Relaxed point defects in TiTe4 (P4/mcc)

Each is one defect in a periodic cell, named by the atoms that it adds and removes. Nearby atoms may have rearranged, and its site needn't be the most stable one. Unless it was free, the lattice is the bulk crystal's, which may come from another functional.

One Ti vacancy (Te40Ti9), relaxed in r2SCAN+rVV10:
49
Lattice="-6.4686 0 6.9935 -6.4686 6.4686 -6.9935 -25.8743 0 -6.9935" pbc="T T T"
Te -31.451 4.465 -10.486
Te -27.994 5.584 -10.446
Ti -12.95 6.467 -8.738
Te -24.979 2.063 -7.026
Te -33.277 4.381 -6.97
Te -26.769 4.354 -7.015
Te -20.303 4.391 -6.981
Te -13.857 4.372 -6.985
Te -36.782 5.596 -6.994
Te -30.225 5.579 -6.969
Te -23.766 5.553 -6.991
Te -17.301 5.574 -6.989
Te -10.813 5.573 -7.043
Ti -19.422 0.009 -5.239
Ti -25.862 6.46 -5.245
Te -30.203 0.901 -3.498
Te -23.829 0.905 -3.487
Te -17.283 0.904 -3.493
Te -10.819 0.931 -3.502
Te -26.75 2.045 -3.496
Te -33.255 2.128 -3.523
Te -20.361 2.101 -3.487
Te -13.812 2.126 -3.507
Te -7.355 2.137 -3.469
Te -31.426 4.373 -3.503
Te -24.974 4.362 -3.47
Te -18.518 4.364 -3.506
Te -11.968 4.398 -3.508
Te -27.953 5.525 -3.488
Te -21.517 5.566 -3.504
Te -15.06 5.589 -3.528
Te -8.47 5.59 -3.496
Ti -25.864 0.028 -1.712
Ti -19.399 0.009 -1.749
Ti -12.921 0.023 -1.749
Te -28.01 0.912 0.002
Te -21.496 0.929 0.024
Te -15.033 0.949 -0.007
Te -8.568 0.917 -0.006
Te -2.075 0.9 -0.018
Te -24.953 2.128 0.033
Te -18.496 2.117 -0.004
Te -12.036 2.148 -0.032
Te -5.542 2.111 -0.002
Te -13.84 4.434 -0.024
Ti -12.94 0.038 1.754
Ti -6.439 0.014 1.757
Te -10.855 0.965 3.487
Ti -6.485 0.025 5.233

One Te vacancy (Te39Ti10), relaxed in r2SCAN+rVV10:
49
Lattice="-6.4686 0 6.9935 -6.4686 6.4686 -6.9935 -25.8743 0 -6.9935" pbc="T T T"
Ti -32.397 6.34 -12.077
Te -28.036 5.6 -10.492
Te -26.626 4.31 -7.002
Te -33.309 4.402 -6.955
Te -20.364 4.447 -6.993
Te -13.775 4.382 -7.004
Te -23.967 5.345 -6.999
Te -30.205 5.584 -6.998
Te -17.286 5.55 -6.994
Te -10.814 5.625 -6.968
Te -36.875 5.807 -6.961
Ti -19.436 0.035 -5.234
Te -23.848 0.938 -3.532
Te -17.335 0.922 -3.478
Te -10.844 0.903 -3.528
Te -26.797 2.123 -3.514
Te -20.354 2.132 -3.499
Te -13.89 2.092 -3.478
Te -7.404 2.095 -3.494
Te -12.061 4.313 -3.523
Te -31.464 4.421 -3.522
Te -24.996 4.409 -3.474
Te -18.511 4.371 -3.505
Te -15.079 5.53 -3.546
Te -28.017 5.575 -3.503
Te -21.508 5.571 -3.496
Te -30.302 0.93 -3.395
Te -33.243 2.123 -3.444
Te -5.598 4.326 -3.412
Te -8.646 5.552 -3.39
Ti -12.983 6.334 -1.839
Ti -25.914 0.032 -1.661
Ti -19.485 0.015 -1.736
Ti -12.934 0.037 -1.731
Te -15.051 0.832 0.012
Te -8.564 0.899 0.004
Te -1.931 0.944 0.023
Te -28.018 1.016 0.013
Te -21.577 1.001 0.004
Te -24.996 2.133 0.009
Te -18.475 2.071 -0.002
Te -11.957 2.133 0.002
Te -5.58 2.144 0.018
Te -13.845 4.303 0.028
Ti -19.48 0.003 1.738
Ti -12.918 0.03 1.717
Ti -6.47 0.037 1.729
Te -10.819 0.921 3.498
Ti -12.92 0.023 5.206
